Relaxed structures from a DFT study of Si substituting for Ni at the coincidence interface of NiAl(110) with Si-terminated 3C-SiC(111)

They can include metastable forms and reference structures, such as a clean host or a free molecule. Learned potentials proposed many of the starting structures, and made any amorphous part.

A periodic cell (Al60C56Ni59Si57), relaxed in r2SCAN with the first 48 atoms held:
232
Lattice="0 8.0993 0 -14.3177 0 0 -0.8607 0.5559 22.5271" pbc="T T T"
Ni -14.124 4.299 0.047
Ni -2.781 4.528 0.047
Al -9.763 6.338 0.011
Al -7.002 6.496 0.005
Ni -11.021 0.296 0.065
Ni -5.818 0.423 0.099
Ni -11.247 4.211 0.06
Ni -5.642 4.622 0.052
Ni -8.423 0.362 0.175
Si -0.983 2.911 19.941
Si -4.018 3.498 19.939
Si -2.995 0.574 19.981
Si -6.059 1.154 20.046
Si -12.248 2.318 19.992
Si -7.07 4.089 19.998
Si -10.185 4.643 19.998
Si -13.252 5.197 19.985
Si -1.98 5.768 19.963
Si -5.034 6.35 19.972
Si -8.126 6.944 19.963
Si -11.228 7.547 19.997
Si -14.271 8.115 19.969
Si -9.154 1.729 20.083
C -5.705 2.917 20.533
C -12.92 6.954 20.512
C -13.958 1.771 20.632
C -2.678 2.324 20.575
C -11.867 4.051 20.627
C -14.94 4.632 20.563
C -3.672 5.217 20.558
C -6.752 5.821 20.614
C -9.829 6.373 20.64
C -1.64 7.537 20.566
C -7.776 0.564 20.729
C -10.888 1.192 20.685
C -8.787 3.513 20.653
C -4.682 8.102 20.661
Ni -14.864 0.825 22.399
Ni -3.714 1.017 22.411
Al -13.605 2.851 22.443
Al -10.721 2.905 22.385
Al -2.242 3.004 22.447
Ni -9.293 4.966 22.406
Al -13.447 6.874 22.447
Al -7.948 3.015 22.503
Al -5.167 3.062 22.468
Al -2.092 6.977 22.46
Al -5.022 7.127 22.519
Al -1.28 0.363 1.836
Al -12.686 0.314 1.9
Al -4.181 0.406 1.942
Ni -14.178 2.355 1.92
Ni -5.648 2.438 1.931
Ni -2.78 2.414 1.877
Ni -14.105 6.409 1.861
Ni -11.236 6.38 1.929
Ni -2.699 6.455 1.938
Ni -11.265 2.315 1.968
Ni -8.467 2.368 1.97
Al -12.699 4.362 1.972
Al -9.834 4.372 1.983
Al -7.044 4.429 1.994
Al -1.283 4.408 1.954
Al -4.182 4.45 1.991
Ni -8.417 6.441 2.028
Ni -5.598 6.493 2.036
Al -9.841 0.329 2.089
Al -7.035 0.38 2.109
Ni -2.701 0.324 3.896
Ni -14.157 0.359 3.866
Al -1.303 2.358 3.933
Al -1.233 6.425 3.928
Ni -5.571 0.329 4.034
Ni -11.314 0.356 4.005
Al -12.735 2.355 3.963
Al -9.859 2.367 4.036
Al -7.023 2.379 4.023
Al -4.146 2.37 3.967
Ni -14.147 4.375 3.96
Ni -11.294 4.365 3.986
Ni -8.448 4.395 4.01
Ni -5.591 4.401 4.008
Ni -2.71 4.408 3.981
Al -12.719 6.412 3.97
Al -9.886 6.401 4.04
Al -4.139 6.422 4.002
Ni -8.444 0.335 4.109
Al -7.014 6.409 4.07
Al -1.252 0.329 5.912
Al -1.257 4.367 5.948
Al -12.764 0.326 5.981
Al -4.109 0.318 5.978
Ni -5.565 2.329 5.986
Ni -14.178 2.364 5.971
Ni -11.326 2.353 6.017
Ni -2.7 2.36 6.01
Al -12.729 4.387 5.999
Al -4.155 4.361 5.997
Ni -14.153 6.384 6.01
Ni -2.643 6.378 5.962
Al -9.9 0.331 6.054
Al -6.977 0.321 6.069
Ni -8.422 2.327 6.084
Al -9.873 4.38 6.052
Al -7.01 4.365 6.064
Ni -11.327 6.414 6.068
Ni -8.473 6.423 6.072
Ni -5.57 6.395 6.086
Ni -2.636 0.226 7.912
Ni -2.663 4.383 7.924
Ni -8.425 0.313 8.044
Ni -14.202 0.371 7.982
Ni -11.349 0.369 8.023
Al -4.117 2.293 8.018
Al -12.795 2.364 8.007
Ni -14.205 4.347 7.98
Al -4.035 6.362 7.955
Ni -5.502 0.245 8.065
Al -6.967 2.32 8.103
Al -1.333 2.331 8.062
Al -9.914 2.358 8.056
Ni -11.354 4.375 8.062
Ni -8.44 4.357 8.118
Ni -5.529 4.362 8.11
Al -12.766 6.419 8.093
Al -9.908 6.401 8.109
Al -7.021 6.37 8.059
Al -1.21 6.384 8.053
Al -1.256 0.3 10.011
Al -12.783 0.353 10.003
Al -3.925 0.354 9.954
Ni -11.491 2.364 10.029
Al -3.96 4.136 9.954
Al -12.786 4.408 10.01
Al -1.273 4.35 10.009
Ni -2.66 6.27 10.045
Al -9.916 0.309 10.052
Al -7.037 0.334 10.067
Ni -8.601 2.247 10.066
Ni -5.491 2.156 10.147
Ni -14.259 2.403 10.06
Al -7.051 4.262 10.068
Al -9.929 4.395 10.051
Ni -8.385 6.473 10.089
Si -5.327 6.296 10.176
Ni -11.349 6.527 10.181
Ni -14.123 6.438 10.313
Ni -2.646 2.253 10.903
Si -12.201 2.295 12.315
Si -2.068 5.792 12.332
Si -6.103 1.17 12.414
Si -9.141 1.747 12.369
Si -0.928 2.86 12.391
Si -13.302 5.244 12.419
Si -8.175 6.909 12.398
Si -11.207 7.444 12.416
Si -14.271 8.005 12.421
Si -3.028 0.535 12.487
Si -4.098 3.439 12.479
Si -7.149 4.059 12.505
Si -10.208 4.638 12.485
Si -5.145 6.339 12.529
C -10.852 1.131 13.013
C -13.908 1.688 13.009
C -11.928 4.042 13.042
C -0.683 4.621 13.022
C -7.802 0.57 13.055
C -2.683 2.303 13.057
C -5.78 2.888 13.109
C -8.842 3.467 13.107
C -3.743 5.195 13.057
C -6.815 5.795 13.139
C -9.845 6.357 13.131
C -12.9 6.93 13.124
C -1.669 7.493 13.07
C -4.745 8.092 13.064
Si -10.863 1.145 14.929
Si -13.927 1.715 14.924
Si -11.906 4.039 14.945
Si -0.657 4.619 14.927
Si -7.806 0.575 14.954
Si -2.686 2.305 14.959
Si -5.772 2.884 14.996
Si -8.835 3.461 14.989
Si -3.723 5.197 14.959
Si -6.798 5.788 15.001
Si -9.846 6.361 14.992
Si -12.906 6.929 14.986
Si -1.665 7.501 14.957
Si -4.741 8.094 14.969
C -13.606 3.461 15.549
C -12.561 0.579 15.575
C -1.32 1.152 15.55
C -4.39 1.733 15.58
C -7.467 2.308 15.615
C -10.537 2.884 15.589
C -2.35 4.049 15.554
C -5.42 4.633 15.592
C -8.487 5.205 15.617
C -11.545 5.775 15.599
C -14.616 6.354 15.572
C -3.37 6.94 15.569
C -6.438 7.532 15.596
C -9.5 8.11 15.595
Si -1.323 1.158 17.447
Si -13.598 3.472 17.447
Si -2.341 4.057 17.444
Si -12.569 0.582 17.466
Si -4.389 1.734 17.478
Si -7.456 2.311 17.514
Si -10.527 2.888 17.493
Si -5.408 4.632 17.475
Si -8.478 5.202 17.492
Si -11.546 5.777 17.484
Si -14.61 6.36 17.464
Si -3.36 6.944 17.463
Si -6.428 7.533 17.481
Si -9.501 8.114 17.485
C -3.021 0.586 18.082
C -6.089 1.155 18.131
C -12.235 2.32 18.101
C -0.98 2.899 18.055
C -4.033 3.482 18.055
C -7.108 4.062 18.106
C -10.174 4.63 18.112
C -13.242 5.201 18.078
C -1.992 5.795 18.064
C -5.061 6.382 18.085
C -8.133 6.958 18.096
C -11.193 7.532 18.104
C -14.274 8.119 18.07
C -9.158 1.741 18.161

A periodic cell (Al60C56Ni59Si57), relaxed in r2SCAN with the first 48 atoms held:
232
Lattice="0 8.0993 0 -14.3177 0 0 -0.8607 0.5559 22.5271" pbc="T T T"
Ni -14.124 4.299 0.047
Ni -2.781 4.528 0.047
Al -9.763 6.338 0.011
Al -7.002 6.496 0.005
Ni -11.021 0.296 0.065
Ni -5.818 0.423 0.099
Ni -11.247 4.211 0.06
Ni -5.642 4.622 0.052
Ni -8.423 0.362 0.175
Si -0.983 2.911 19.941
Si -4.018 3.498 19.939
Si -2.995 0.574 19.981
Si -6.059 1.154 20.046
Si -12.248 2.318 19.992
Si -7.07 4.089 19.998
Si -10.185 4.643 19.998
Si -13.252 5.197 19.985
Si -1.98 5.768 19.963
Si -5.034 6.35 19.972
Si -8.126 6.944 19.963
Si -11.228 7.547 19.997
Si -14.271 8.115 19.969
Si -9.154 1.729 20.083
C -5.705 2.917 20.533
C -12.92 6.954 20.512
C -13.958 1.771 20.632
C -2.678 2.324 20.575
C -11.867 4.051 20.627
C -14.94 4.632 20.563
C -3.672 5.217 20.558
C -6.752 5.821 20.614
C -9.829 6.373 20.64
C -1.64 7.537 20.566
C -7.776 0.564 20.729
C -10.888 1.192 20.685
C -8.787 3.513 20.653
C -4.682 8.102 20.661
Ni -14.864 0.825 22.399
Ni -3.714 1.017 22.411
Al -13.605 2.851 22.443
Al -10.721 2.905 22.385
Al -2.242 3.004 22.447
Ni -9.293 4.966 22.406
Al -13.447 6.874 22.447
Al -7.948 3.015 22.503
Al -5.167 3.062 22.468
Al -2.092 6.977 22.46
Al -5.022 7.127 22.519
Al -1.291 0.361 1.839
Al -12.7 0.312 1.901
Al -4.191 0.405 1.949
Ni -14.19 2.352 1.921
Ni -5.652 2.447 1.933
Ni -2.786 2.41 1.881
Ni -14.114 6.407 1.864
Ni -11.247 6.381 1.931
Ni -2.705 6.454 1.939
Ni -11.279 2.31 1.964
Ni -8.473 2.367 1.969
Al -12.71 4.36 1.976
Al -9.846 4.371 1.984
Al -7.056 4.428 1.987
Al -4.181 4.447 1.986
Al -1.29 4.407 1.956
Ni -8.425 6.44 2.032
Ni -5.604 6.486 2.034
Al -9.846 0.327 2.091
Al -7.035 0.381 2.115
Ni -2.719 0.324 3.904
Ni -14.186 0.353 3.873
Al -1.321 2.355 3.94
Al -1.263 6.42 3.949
Ni -11.339 0.349 3.996
Al -12.758 2.351 3.967
Al -9.888 2.36 4.016
Al -7.017 2.367 4.034
Al -4.166 2.358 3.987
Ni -14.176 4.374 3.969
Ni -11.317 4.365 3.988
Ni -8.46 4.382 4.004
Ni -5.6 4.39 3.973
Ni -2.722 4.403 3.98
Al -12.742 6.407 3.973
Al -9.898 6.397 4.043
Al -4.142 6.42 3.998
Ni -8.45 0.332 4.114
Ni -5.577 0.305 4.062
Al -7.031 6.403 4.064
Al -1.289 0.318 5.934
Al -12.795 0.32 5.975
Al -9.931 0.316 6.04
Al -4.144 0.32 6.033
Ni -11.348 2.347 6.014
Ni -8.487 2.322 6.028
Ni -2.711 2.349 6.023
Ni -14.214 2.36 5.977
Al -12.761 4.376 6.002
Al -9.899 4.376 6.044
Al -7.034 4.369 6.034
Al -4.156 4.36 5.981
Al -1.302 4.368 5.975
Ni -14.183 6.374 6.022
Ni -5.572 6.378 6.04
Ni -2.706 6.383 6.005
Al -6.982 0.314 6.087
Ni -5.564 2.337 6.06
Ni -11.355 6.404 6.068
Ni -8.474 6.418 6.088
Ni -2.663 0.238 7.97
Ni -8.477 0.288 8.016
Ni -14.223 0.354 7.988
Ni -11.384 0.357 8.009
Al -12.826 2.349 8
Al -7.07 2.352 7.985
Ni -14.241 4.336 7.994
Ni -5.534 4.402 8.004
Ni -2.737 4.371 7.996
Al -4.116 6.394 8.025
Al -9.931 2.331 8.057
Al -4.109 2.309 8.063
Al -1.349 2.324 8.078
Ni -11.377 4.343 8.056
Ni -8.469 4.344 8.108
Al -12.788 6.399 8.097
Al -9.948 6.374 8.097
Al -7.02 6.359 8.074
Al -1.244 6.375 8.052
Ni -5.592 0.361 8.258
Al -12.801 0.327 10.003
Al -9.963 0.304 10.033
Al -1.264 0.302 10.027
Ni -8.462 2.136 10.045
Ni -11.524 2.336 10.016
Al -9.951 4.279 10.044
Al -4.129 4.291 10.044
Al -1.314 4.327 10.027
Al -12.806 4.386 10.008
Ni -5.429 6.337 10.044
Al -3.971 8.304 10.041
Ni -14.274 2.394 10.072
Al -7.012 4.371 10.054
Ni -8.562 6.319 10.121
Ni -2.584 6.283 10.057
Al -7.186 8.107 10.122
Si -5.845 2.052 10.196
Ni -11.362 6.492 10.192
Ni -14.13 6.417 10.305
Ni -2.633 2.274 10.861
Si -12.182 2.298 12.311
Si -2.04 5.798 12.342
Si -5.111 6.342 12.344
Si -9.111 1.743 12.353
Si -0.908 2.864 12.388
Si -13.279 5.243 12.42
Si -8.159 6.878 12.412
Si -11.193 7.442 12.415
Si -14.251 8.017 12.427
Si -3.009 0.554 12.489
Si -6.073 1.163 12.508
Si -4.047 3.477 12.501
Si -7.126 4.057 12.499
Si -10.185 4.634 12.479
C -7.779 0.558 13.046
C -10.827 1.13 13.002
C -13.886 1.694 13.013
C -11.905 4.043 13.043
C -0.658 4.625 13.027
C -2.653 2.314 13.059
C -5.745 2.899 13.113
C -8.819 3.461 13.1
C -3.717 5.226 13.061
C -6.773 5.792 13.11
C -9.834 6.353 13.133
C -12.884 6.932 13.123
C -1.65 7.506 13.069
C -4.72 8.085 13.053
Si -10.846 1.147 14.923
Si -13.911 1.719 14.925
Si -11.891 4.04 14.945
Si -0.641 4.621 14.928
Si -3.707 5.212 14.948
Si -7.788 0.57 14.959
Si -2.669 2.312 14.964
Si -5.749 2.894 15
Si -8.819 3.462 14.982
Si -6.77 5.788 14.976
Si -9.832 6.358 14.995
Si -12.892 6.931 14.987
Si -1.65 7.508 14.958
Si -4.722 8.089 14.961
C -12.545 0.581 15.573
C -1.304 1.157 15.553
C -4.374 1.733 15.577
C -7.45 2.308 15.608
C -10.521 2.884 15.586
C -13.591 3.464 15.552
C -2.337 4.056 15.553
C -5.401 4.639 15.59
C -8.466 5.206 15.606
C -11.532 5.775 15.6
C -14.602 6.358 15.572
C -3.354 6.947 15.573
C -6.42 7.529 15.589
C -9.485 8.109 15.591
Si -1.314 1.16 17.448
Si -13.589 3.474 17.448
Si -2.333 4.06 17.442
Si -12.56 0.583 17.465
Si -4.38 1.735 17.477
Si -7.446 2.311 17.511
Si -10.517 2.889 17.492
Si -5.398 4.636 17.473
Si -8.466 5.202 17.484
Si -11.537 5.778 17.484
Si -14.602 6.362 17.464
Si -3.351 6.948 17.464
Si -6.418 7.531 17.477
Si -9.492 8.114 17.485
C -3.013 0.589 18.083
C -6.082 1.155 18.128
C -12.226 2.322 18.101
C -0.973 2.902 18.055
C -4.026 3.483 18.054
C -7.099 4.063 18.103
C -10.164 4.631 18.11
C -13.235 5.202 18.079
C -1.984 5.798 18.064
C -5.053 6.384 18.085
C -8.124 6.958 18.093
C -11.185 7.533 18.103
C -14.266 8.12 18.07
C -9.15 1.742 18.159

A periodic cell (Al60C56Ni59Si57), relaxed in r2SCAN with the first 48 atoms held:
232
Lattice="0 8.0993 0 -14.3177 0 0 -0.8607 0.5559 22.5271" pbc="T T T"
Ni -14.124 4.299 0.047
Ni -2.781 4.528 0.047
Al -9.763 6.338 0.011
Al -7.002 6.496 0.005
Ni -11.021 0.296 0.065
Ni -5.818 0.423 0.099
Ni -11.247 4.211 0.06
Ni -5.642 4.622 0.052
Ni -8.423 0.362 0.175
Si -0.983 2.911 19.941
Si -4.018 3.498 19.939
Si -2.995 0.574 19.981
Si -6.059 1.154 20.046
Si -12.248 2.318 19.992
Si -7.07 4.089 19.998
Si -10.185 4.643 19.998
Si -13.252 5.197 19.985
Si -1.98 5.768 19.963
Si -5.034 6.35 19.972
Si -8.126 6.944 19.963
Si -11.228 7.547 19.997
Si -14.271 8.115 19.969
Si -9.154 1.729 20.083
C -5.705 2.917 20.533
C -12.92 6.954 20.512
C -13.958 1.771 20.632
C -2.678 2.324 20.575
C -11.867 4.051 20.627
C -14.94 4.632 20.563
C -3.672 5.217 20.558
C -6.752 5.821 20.614
C -9.829 6.373 20.64
C -1.64 7.537 20.566
C -7.776 0.564 20.729
C -10.888 1.192 20.685
C -8.787 3.513 20.653
C -4.682 8.102 20.661
Ni -14.864 0.825 22.399
Ni -3.714 1.017 22.411
Al -13.605 2.851 22.443
Al -10.721 2.905 22.385
Al -2.242 3.004 22.447
Ni -9.293 4.966 22.406
Al -13.447 6.874 22.447
Al -7.948 3.015 22.503
Al -5.167 3.062 22.468
Al -2.092 6.977 22.46
Al -5.022 7.127 22.519
Al -1.278 0.372 1.828
Al -12.689 0.327 1.899
Al -4.199 0.42 1.923
Ni -14.18 2.367 1.94
Ni -2.78 2.416 1.887
Ni -5.65 2.451 1.939
Ni -14.105 6.422 1.86
Ni -11.239 6.394 1.931
Ni -2.704 6.465 1.929
Ni -11.271 2.322 1.975
Ni -8.469 2.383 1.973
Al -12.701 4.37 1.981
Al -9.844 4.383 1.996
Al -7.049 4.437 1.994
Al -1.285 4.415 1.958
Al -4.177 4.455 1.995
Ni -8.419 6.451 2.031
Ni -5.601 6.496 2.027
Al -9.834 0.343 2.081
Al -7.037 0.396 2.108
Ni -2.74 0.347 3.826
Ni -14.163 0.366 3.861
Al -1.255 6.431 3.932
Ni -5.566 0.346 4.022
Ni -11.297 0.374 3.975
Al -12.756 2.376 3.998
Al -9.863 2.392 4.042
Al -7.008 2.4 4.047
Al -4.156 2.391 3.999
Al -1.304 2.384 3.961
Ni -14.16 4.405 3.973
Ni -11.315 4.385 4.017
Ni -8.443 4.414 4.016
Ni -5.592 4.433 3.996
Ni -2.707 4.417 3.996
Al -12.727 6.426 3.972
Al -9.887 6.417 4.048
Al -4.132 6.441 3.996
Ni -8.444 0.358 4.104
Al -7.019 6.433 4.063
Al -1.359 0.342 5.784
Al -12.71 0.355 5.914
Al -4.113 0.359 5.996
Ni -11.316 2.384 6.042
Al -12.756 4.404 6.02
Al -4.161 4.394 6
Al -1.268 4.392 5.982
Ni -14.177 6.445 6.041
Ni -5.556 6.431 6.04
Ni -2.687 6.403 6.009
Al -9.888 0.362 6.052
Al -6.978 0.361 6.061
Ni -14.232 2.3 6.133
Ni -8.431 2.362 6.09
Ni -5.556 2.362 6.086
Ni -2.713 2.401 6.074
Al -9.876 4.416 6.057
Al -7.01 4.396 6.06
Ni -11.343 6.445 6.082
Ni -8.451 6.452 6.084
Ni -2.546 0.294 7.934
Si -14.301 0.444 7.894
Ni -5.525 0.315 8.044
Ni -11.328 0.424 8.017
Ni -8.42 0.369 8.039
Al -12.734 2.463 8.046
Ni -14.205 4.39 8.03
Ni -2.748 4.45 7.975
Al -4.098 6.441 8.022
Al -4.131 2.342 8.127
Al -9.883 2.405 8.09
Al -6.974 2.378 8.144
Ni -11.319 4.433 8.087
Ni -8.445 4.408 8.116
Ni -5.541 4.398 8.072
Al -1.267 6.348 8.075
Al -12.75 6.438 8.111
Al -6.983 6.42 8.071
Al -9.891 6.46 8.103
Al -1.436 2.483 8.168
Al -4.06 0.306 10.012
Al -12.768 0.403 10.023
Al -9.878 0.379 10.048
Al -4.106 4.368 10.025
Al -12.767 4.459 10.047
Ni -5.44 6.41 10.024
Al -6.964 0.335 10.06
Al -1.32 0.339 10.101
Ni -8.535 2.316 10.118
Ni -11.476 2.405 10.056
Ni -14.29 2.456 10.091
Al -6.996 4.434 10.064
Al -1.312 4.407 10.069
Al -9.899 4.461 10.074
Ni -2.62 6.344 10.07
Ni -8.387 6.531 10.066
Ni -11.333 6.604 10.153
Ni -5.497 2.259 10.251
Ni -14.13 6.484 10.344
Ni -2.706 2.302 10.826
Si -12.191 2.299 12.33
Si -2.062 5.787 12.35
Si -5.127 6.339 12.333
Si -6.084 1.162 12.428
Si -9.134 1.735 12.387
Si -0.939 2.86 12.39
Si -13.295 5.234 12.439
Si -8.165 6.889 12.379
Si -11.196 7.439 12.413
Si -14.259 8.001 12.446
Si -3.028 0.546 12.483
Si -4.097 3.433 12.481
Si -7.15 4.025 12.497
Si -10.199 4.623 12.5
C -7.79 0.552 13.044
C -10.847 1.123 13.023
C -13.906 1.686 13.006
C -0.676 4.617 13.035
C -3.745 5.196 13.033
C -4.735 8.075 13.045
C -2.678 2.303 13.057
C -5.776 2.877 13.122
C -8.839 3.45 13.122
C -11.92 4.039 13.06
C -6.79 5.777 13.087
C -9.837 6.349 13.128
C -12.89 6.925 13.129
C -1.663 7.498 13.068
Si -7.796 0.563 14.95
Si -10.858 1.14 14.936
Si -13.924 1.713 14.928
Si -0.656 4.615 14.934
Si -3.726 5.196 14.935
Si -4.735 8.08 14.946
Si -2.686 2.305 14.962
Si -5.766 2.877 15.002
Si -8.829 3.453 14.998
Si -11.9 4.036 14.957
Si -6.782 5.778 14.963
Si -9.837 6.355 14.989
Si -12.9 6.927 14.993
Si -1.662 7.502 14.96
C -12.558 0.577 15.578
C -1.317 1.152 15.552
C -4.387 1.722 15.577
C -7.462 2.297 15.617
C -10.533 2.879 15.597
C -13.603 3.458 15.554
C -2.351 4.049 15.552
C -5.414 4.628 15.585
C -8.475 5.201 15.606
C -11.538 5.773 15.602
C -14.612 6.353 15.573
C -3.366 6.934 15.562
C -6.43 7.519 15.582
C -9.494 8.104 15.594
Si -1.322 1.157 17.448
Si -2.343 4.056 17.441
Si -12.567 0.581 17.469
Si -4.387 1.728 17.475
Si -7.453 2.305 17.514
Si -10.523 2.885 17.497
Si -13.596 3.47 17.451
Si -5.406 4.631 17.468
Si -8.47 5.2 17.484
Si -11.542 5.776 17.486
Si -14.608 6.359 17.465
Si -3.358 6.941 17.457
Si -6.423 7.526 17.471
Si -9.496 8.111 17.485
C -3.019 0.583 18.081
C -6.087 1.149 18.128
C -12.233 2.319 18.104
C -0.98 2.899 18.055
C -4.033 3.478 18.053
C -7.104 4.059 18.104
C -10.168 4.629 18.111
C -13.24 5.2 18.079
C -1.991 5.794 18.063
C -5.058 6.379 18.083
C -8.128 6.955 18.094
C -11.19 7.531 18.104
C -14.272 8.118 18.071
C -9.155 1.738 18.163

A slab (Al60C56Ni59Si57, net moment 3.8 μB), relaxed in r2SCAN with the first 48 atoms held:
232
Lattice="0 8.0993 0 -14.3177 0 0 0 0 33.24" pbc="T T F"
Si -14.271 0.016 14.029
Si -2.995 0.574 14.04
Si -0.983 2.911 14
Si -4.018 3.498 13.998
Si -13.252 5.197 14.044
Si -1.98 5.768 14.022
Si -5.034 6.35 14.031
Si -8.126 6.944 14.022
Si -6.059 1.154 14.105
Si -9.154 1.729 14.142
Si -12.248 2.318 14.051
Si -7.07 4.089 14.058
Si -10.185 4.643 14.057
Si -11.228 7.547 14.056
C -2.678 2.324 14.635
C -5.705 2.917 14.592
C -0.622 4.632 14.622
C -3.672 5.217 14.618
C -12.92 6.954 14.571
C -1.64 7.537 14.625
C -4.682 0.003 14.721
C -10.888 1.192 14.744
C -13.958 1.771 14.692
C -8.787 3.513 14.713
C -11.867 4.051 14.686
C -6.752 5.821 14.674
C -9.829 6.373 14.699
C -7.776 0.564 14.789
Al -10.721 2.905 16.445
Ni -0.546 0.825 16.458
Ni -3.714 1.017 16.47
Al -13.605 2.851 16.503
Al -2.242 3.004 16.506
Al -5.167 3.062 16.527
Ni -9.293 4.966 16.465
Al -13.447 6.874 16.506
Al -2.092 6.977 16.52
Al -7.948 3.015 16.563
Ni -12.108 4.766 16.646
Ni -0.666 4.854 16.634
Ni -3.642 5.084 16.633
Ni -6.503 5.178 16.638
Al -10.624 6.894 16.598
Al -7.863 7.052 16.592
Al -5.022 7.127 16.579
Ni -11.882 0.852 16.651
Ni -6.678 0.978 16.685
Ni -9.283 0.918 16.761
Si -8.482 5.144 4.738
Si -3.043 0.546 6.494
Si -6.121 1.125 6.479
Si -12.229 2.284 6.496
Si -0.994 2.863 6.492
Si -4.081 3.442 6.481
Si -7.204 4.075 6.496
Si -10.103 4.63 6.493
Si -13.245 5.179 6.49
Si -2.013 5.75 6.49
Si -8.177 6.822 6.488
Si -14.28 8.067 6.498
Si -9.173 1.721 6.585
Si -5.113 6.326 6.574
Si -11.193 7.471 6.568
C -5.803 2.889 7.049
C -7.816 0.515 7.056
C -10.874 1.132 7.122
C -13.937 1.717 7.093
C -2.703 2.294 7.083
C -11.849 4.038 7.056
C -0.634 4.607 7.086
C -3.718 5.182 7.091
C -12.912 6.921 7.109
C -1.669 7.496 7.09
C -4.747 8.084 7.094
C -8.832 3.426 7.215
C -6.775 5.769 7.198
C -9.854 6.347 7.222
Si -7.804 0.55 9.006
Si -10.869 1.143 9.034
Si -13.938 1.72 8.997
Si -2.696 2.3 8.989
Si -5.775 2.883 8.991
Si -11.872 4.038 8.997
Si -0.636 4.614 8.99
Si -3.713 5.19 9
Si -12.912 6.924 9.016
Si -1.666 7.503 8.995
Si -4.741 8.086 9.005
Si -8.826 3.446 9.075
Si -6.776 5.771 9.058
Si -9.848 6.352 9.075
C -12.571 0.57 9.632
C -1.326 1.149 9.604
C -4.402 1.732 9.607
C -13.58 3.463 9.601
C -2.338 4.043 9.598
C -5.409 4.614 9.632
C -0.295 6.356 9.616
C -3.37 6.936 9.61
C -6.435 7.519 9.642
C -9.497 0.004 9.661
C -7.455 2.29 9.651
C -10.529 2.88 9.668
C -8.477 5.197 9.676
C -11.549 5.775 9.652
Si -12.575 0.575 11.529
Si -1.327 1.156 11.501
Si -4.393 1.733 11.52
Si -13.588 3.472 11.506
Si -2.337 4.053 11.493
Si -5.402 4.621 11.524
Si -11.549 5.777 11.543
Si -0.292 6.361 11.518
Si -3.359 6.942 11.512
Si -6.424 7.527 11.535
Si -9.496 0.011 11.553
Si -7.446 2.302 11.564
Si -10.524 2.887 11.566
Si -8.471 5.198 11.553
C -14.277 0.018 12.128
C -3.025 0.586 12.131
C -0.975 2.898 12.106
C -4.028 3.477 12.106
C -13.242 5.201 12.134
C -1.991 5.793 12.114
C -5.06 6.375 12.134
C -6.086 1.15 12.183
C -9.152 1.74 12.217
C -12.233 2.316 12.16
C -7.103 4.055 12.157
C -10.172 4.631 12.169
C -8.128 6.954 12.154
C -11.192 7.531 12.159
Al -2.141 0.928 18.431
Ni -0.647 6.975 18.448
Al -13.551 0.882 18.499
Al -5.045 0.972 18.535
Ni -9.332 2.94 18.547
Ni -0.723 2.916 18.513
Ni -6.509 3.006 18.517
Ni -3.64 2.977 18.471
Al -2.143 4.975 18.544
Ni -12.1 6.945 18.518
Ni -3.562 7.025 18.526
Ni -12.131 2.876 18.552
Al -13.565 4.925 18.566
Al -10.699 4.939 18.574
Al -7.906 4.996 18.582
Al -5.04 5.018 18.579
Ni -9.277 7.006 18.626
Ni -6.461 7.056 18.621
Al -10.702 0.898 18.681
Al -7.898 0.95 18.7
Ni -3.564 0.915 20.494
Ni -0.712 0.933 20.482
Al -2.153 2.941 20.537
Al -2.122 7.007 20.534
Ni -12.175 0.932 20.607
Ni -6.429 0.907 20.626
Al -13.602 2.939 20.564
Al -10.736 2.948 20.614
Al -7.873 2.958 20.612
Al -5.014 2.95 20.562
Ni -12.161 4.967 20.578
Ni -9.307 4.97 20.598
Ni -6.445 4.986 20.588
Ni -3.568 4.974 20.572
Ni -0.708 4.972 20.564
Al -13.584 6.997 20.559
Al -10.732 6.989 20.642
Al -4.996 7.006 20.598
Ni -9.305 0.923 20.71
Al -7.879 6.996 20.667
Al -2.138 0.925 22.545
Al -13.624 0.922 22.579
Al -4.975 0.922 22.588
Ni -9.304 2.94 22.642
Ni -6.414 2.94 22.615
Ni -12.19 2.951 22.628
Ni -3.56 2.955 22.596
Ni -0.718 2.955 22.608
Al -13.601 4.98 22.589
Al -10.739 4.977 22.625
Al -7.869 4.972 22.629
Al -4.999 4.972 22.595
Al -2.137 4.972 22.582
Ni -3.552 6.99 22.604
Ni -0.722 6.993 22.584
Al -10.758 0.925 22.656
Al -7.849 0.924 22.661
Ni -12.17 7.009 22.653
Ni -9.306 7.013 22.732
Ni -6.436 6.996 22.679
Ni -12.205 0.91 24.623
Ni -6.398 0.905 24.627
Ni -3.55 0.927 24.594
Ni -0.727 0.928 24.593
Al -13.611 2.949 24.629
Al -2.143 2.949 24.617
Al -10.757 2.952 24.649
Al -7.844 2.951 24.645
Al -4.99 2.951 24.62
Ni -12.19 4.986 24.611
Ni -9.304 4.952 24.63
Ni -6.415 4.998 24.614
Ni -3.558 4.975 24.61
Ni -0.719 4.965 24.61
Al -13.634 6.996 24.611
Al -4.961 6.999 24.624
Al -2.135 6.998 24.61
Ni -9.304 0.947 24.653
Al -10.712 6.997 24.764
Al -7.9 6.998 24.773
Ni -6.37 2.95 26.544
Ni -0.729 2.949 26.544
Ni -3.558 2.952 26.538
Ni -12.291 6.999 26.54
Ni -6.313 7.003 26.546
Ni -3.53 6.998 26.548
Ni -0.743 6.996 26.543
Ni -12.229 2.945 26.551
Ni -9.301 2.945 26.568
Al -10.793 0.941 26.691
Al -7.808 0.947 26.692
Al -2.14 0.928 26.741
Al -10.787 4.953 26.688
Al -7.816 4.951 26.69
Al -2.14 4.969 26.741
Al -13.639 0.925 26.757
Al -4.96 0.927 26.756
Al -13.627 4.97 26.755
Al -4.971 4.973 26.752
